Relaxed surfaces of Y2AsO (R-3m)

Miller indices refer to the conventional cell with roughly a = 3.8 Å, c = 17.7 Å. A slab's termination, or an adsorbate's site, needn't be the most stable one. Unless it was free, the lattice is the bulk crystal's, which may come from another functional.

A (0001) slab with Y2O2 beyond the crystal's formula (4 As, 6 O and 10 Y atoms), relaxed in r2SCAN+rVV10:
20
Lattice="3.7702 0 0 0 6.5302 0 0 0 30.083" pbc="T T F"
Y 0 1.824 7.283
O 1.885 1.015 7.733
O 0 2.28 9.341
Y 1.885 1.187 10.073
Y 0 4.258 10.324
As 0 0.026 11.929
As 1.885 3.243 12.045
Y 0 2.145 13.74
Y 1.885 5.462 13.696
O 0 4.455 15.023
O 1.885 0.986 15.059
Y 1.885 3.297 16.343
Y 0 6.51 16.387
As 0 2.199 18.038
As 1.885 5.416 18.154
Y 1.885 1.183 19.759
Y 0 4.255 20.01
O 1.885 3.162 20.742
O 0 4.427 22.35
Y 1.885 3.617 22.8

A (0001) slab (4 As, 4 O and 8 Y atoms), relaxed in r2SCAN+rVV10:
16
Lattice="3.7702 0 0 0 6.5302 0 0 0 27.4539" pbc="T T F"
O 0 0.056 8.085
Y 1.885 5.613 8.772
Y 0 2.033 8.92
As 0 4.348 10.615
As 1.885 1.083 10.733
Y 1.885 3.296 12.371
Y 0 6.474 12.41
O 0 2.24 13.737
O 1.885 5.379 13.717
Y 1.885 1.145 15.044
Y 0 4.323 15.083
As 0 0.005 16.721
As 1.885 3.271 16.839
Y 1.885 5.586 18.534
Y 0 2.005 18.682
O 1.885 1.032 19.369

A (0001) slab with Y4O3 beyond the crystal's formula (1 As, 4 O and 6 Y atoms), relaxed in r2SCAN+rVV10:
11
Lattice="3.7702 0 0 -1.8851 3.2651 0 0 0 33.5309" pbc="T T F"
O 0 0 9.039
Y 0 2.177 9.442
Y 0 0 12.397
O 0 2.177 13.796
Y 1.885 1.088 15.013
As 0 0 16.765
Y 0 2.177 18.518
O 1.885 1.088 19.735
Y 0 0 21.134
Y 1.885 1.088 24.089
O 0 0 24.492

A (0001) slab with Y4 beyond the crystal's formula (4 As, 4 O and 12 Y atoms), relaxed in r2SCAN+rVV10:
20
Lattice="3.7702 0 0 0 6.5302 0 0 0 30.083" pbc="T T F"
Y 0 0.278 7.493
Y 1.885 3.184 7.597
O 0 2.153 8.902
Y 1.885 1.192 10.224
Y 0 4.261 10.232
As 1.885 3.272 12.032
As 0 6.522 11.958
Y 0 2.161 13.703
Y 1.885 5.458 13.694
O 0 4.419 15.029
O 1.885 1.023 15.054
Y 1.885 3.28 16.38
Y 0 6.514 16.389
As 0 2.17 18.051
As 1.885 5.45 18.125
Y 1.885 1.181 19.851
Y 0 4.25 19.859
O 1.885 3.288 21.181
Y 0 2.258 22.486
Y 1.885 5.164 22.59

A (0001) slab with AsY2 beyond the crystal's formula (2 As, 1 O and 4 Y atoms), relaxed in r2SCAN+rVV10:
7
Lattice="3.7702 0 0 -1.8851 3.2651 0 0 0 24.8249" pbc="T T F"
Y 0 0 7.612
As 0 2.177 9.355
Y 1.885 1.088 11.078
O 0 0 12.412
Y 0 2.177 13.747
As 1.885 1.088 15.47
Y 0 0 17.213
